Relaxed crystal structures

Sr4Ta2O9 (C2/c), relaxed in r2SCAN:
{"group": "C2/c", "cell": {"a": 9.899, "b": 5.892, "c": 14.828, "beta": 90.01}, "sites": [["Sr", "4a", 0, 0, 0], ["Sr", "4e", 0, -0.0121, 0.25], ["Sr", "8f", 0.3422, -0.0237, 0.4031], ["Ta", "8f", 0.3296, -0.0144, 0.1661], ["O", "4e", 0, 0.5579, 0.25], ["O", "8f", 0.2349, 0.2505, 0.2303], ["O", "8f", 0.1671, 0.8892, 0.1095], ["O", "8f", 0.439, 0.7421, 0.1211], ["O", "8f", 0.378, 0.1843, 0.069]]}

Ca4U2O9 (P-3c1), relaxed in r2SCAN:
{"group": "P-3c1", "cell": {"a": 5.818, "c": 15.273}, "sites": [["U", "4c", 0, 0, 0.3571], ["Ca", "4d", "1/3", "2/3", 0.0207], ["Ca", "4d", "1/3", "2/3", 0.3085], ["O", "6f", 0.2701, 0, 0.25], ["O", "12g", 0.3456, 0.3069, 0.0863]]}

Ca4U2O9 (P3c1), relaxed in r2SCAN:
{"group": "P3c1", "cell": {"a": 5.849, "c": 14.977}, "sites": [["Ca", "2a", 0, 0, 0.008], ["U", "2b", "1/3", "2/3", 0.1664], ["U", "2c", "2/3", "1/3", 0.3343], ["Ca", "2a", 0, 0, 0.2933], ["Ca", "2b", "1/3", "2/3", 0.4517], ["Ca", "2c", "2/3", "1/3", 0.1117], ["O", "6d", 0.39, 0.0263, 0.2385], ["O", "6d", 0.3127, 0.3799, 0.0775], ["O", "6d", 0.7159, 0.671, 0.9012]]}

Ca4UTaO9 (P3c1), relaxed in r2SCAN:
{"group": "P3c1", "cell": {"a": 5.726, "c": 14.99}, "sites": [["U", "2a", 0, 0, 0.359], ["Ta", "2a", 0, 0, 0.1483], ["Ca", "2b", "1/3", "2/3", 0.0285], ["Ca", "2b", "1/3", "2/3", 0.3116], ["Ca", "2c", "2/3", "1/3", 0.9842], ["Ca", "2c", "2/3", "1/3", 0.6981], ["O", "6d", 0.2633, -0.0055, 0.2508], ["O", "6d", 0.3191, 0.2776, 0.0942], ["O", "6d", 0.6498, 0.6863, 0.9188]]}

Ca4U2O9 (Cc), relaxed in r2SCAN:
{"group": "Cc", "cell": {"a": 10.584, "b": 5.84, "c": 14.385, "beta": 91.88}, "sites": [["Ca", "4a", 0.975, 0.0016, 0.006], ["Ca", "4a", 0.9448, 0.0029, 0.2685], ["Ca", "4a", 0.2633, 0.002, 0.4343], ["Ca", "4a", 0.6036, -0.0009, 0.5894], ["U", "4a", 0.3185, -0.003, 0.1684], ["U", "4a", 0.6518, 0.0032, 0.8345], ["O", "4a", 0.4952, 0.1238, 0.2418], ["O", "4a", 0.2301, 0.3298, 0.2084], ["O", "4a", 0.7705, 0.7068, 0.7926], ["O", "4a", 0.1722, 0.878, 0.0791], ["O", "4a", 0.8209, 0.1225, 0.8983], ["O", "4a", 0.4382, 0.7228, 0.1358], ["O", "4a", 0.5702, 0.311, 0.8768], ["O", "4a", 0.3948, 0.1525, 0.0513], ["O", "4a", 0.6099, 0.8032, 0.9514]]}

Ca4U2O9 (C2/c), relaxed in r2SCAN:
{"group": "C2/c", "cell": {"a": 10.344, "b": 5.823, "c": 14.632, "beta": 89.98}, "sites": [["Ca", "4a", 0, 0, 0], ["Ca", "4e", 0, 0.0377, 0.25], ["Ca", "8f", 0.3316, 0.9628, 0.4228], ["U", "8f", 0.3352, -0.0014, 0.166], ["O", "4e", 0, 0.641, 0.25], ["O", "8f", 0.1975, 0.2503, 0.2231], ["O", "8f", 0.1827, 0.8583, 0.0905], ["O", "8f", 0.4693, 0.7648, 0.1137], ["O", "8f", 0.3618, 0.2396, 0.0615]]}

Ca4U2O9 (P-3c1), relaxed in r2SCAN:
{"group": "P-3c1", "cell": {"a": 5.864, "c": 14.976}, "sites": [["Ca", "4c", 0, 0, 0.3574], ["Ca", "4d", "1/3", "2/3", 0.0349], ["U", "4d", "1/3", "2/3", 0.3202], ["O", "6f", 0.3205, 0, 0.25], ["O", "12g", 0.3894, 0.3306, 0.0903]]}
